Sn4BN3 (Pm-3m)

Sn4BN3 was built from Hf4BN3 (Pm-3m; itself a constructed crystal) by replacing Hf by Sn.

Method
We optimised the atoms and lattice with plane-wave r2SCAN in our DFT code, keeping the symmetry. For comparison we relaxed it with the hybrid HSE06 (our DFT code), PBEsol (our DFT code) and the machine-learned potential PET-OMAD-S.

Computing times, on virtual CPUs of a shared AMD EPYC server
Method | k-points | One run
r2SCAN (our DFT code) | 8×8×8 | 32 s on 1 CPU
r2SCAN (VASP) | 8×8×8 | not given
PBEsol (our DFT code) | 8×8×8 | 19 s on 1 CPU
r2SCAN+SOC (our DFT code) | 8×8×8 | 55 s on 1 CPU
mBEEF (VASP) | 8×8×8 | not given
HSE06 (our DFT code) | 7×7×7 | 29 s on 4 CPUs
PET-OMAD-S | n/a | 1.1 s on 1 CPU
One run is the wall time to compute the 8-atom cell from scratch, at fixed geometry with those k-points, plus any analysis of its bands, orbitals and charges, which differs between methods.

A machine-learned potential finds that this structure, once disturbed, distorts and gains at least 74 meV per atom. HSE06 tends to make a metal's bands too wide and its moments too large, so a GGA is often nearer to measurement. The density of states is a broadened average over interpolated bands, and can be 20% or more from the value at the Fermi level itself.

Structure
The crystal is cubic (Pm-3m). Its primitive cell in fractional coordinates:
a, b, c = 4.81, 4.81, 4.81 Å; α, β, γ = 90°, 90°, 90°
B 0.5 0.5 0.5
N 0.5 0 0
N 0 0.5 0
N 0 0 0.5
Sn 0 0 0
Sn 0 0.5 0.5
Sn 0.5 0 0.5
Sn 0.5 0.5 0

Properties
Formation energy (eV/atom): r2SCAN gives 0.570, HSE06 gives 0.696, PBEsol gives 0.444, PET-OMAD-S gives 0.424
Volume per atom (Å³): r2SCAN gives 13.91, HSE06 gives 13.73, PBEsol gives 13.80, PET-OMAD-S gives 13.70
Bulk modulus (GPa): HSE06 gives 160, PBEsol gives 150, PET-OMAD-S gives 163
Density of states at E_F (states/eV per atom): r2SCAN gives 0.19, HSE06 gives 0.17, PBEsol gives 0.20
Shear modulus (GPa): HSE06 gives 96, PBEsol gives 88, PET-OMAD-S gives 92
Debye temperature from elasticity (K): HSE06 gives 479, PBEsol gives 458, PET-OMAD-S gives 470

It has no band gap in r2SCAN, and the states at the Fermi level are mainly Sn s, N p and Sn p. It has none in HSE06 either.

Stability
At 0 K, r2SCAN finds it unstable, with imaginary vibration at the zone centre (down to 77i cm⁻¹), though PBEsol finds no imaginary vibration at the zone centre. In r2SCAN it is unstable against its elements.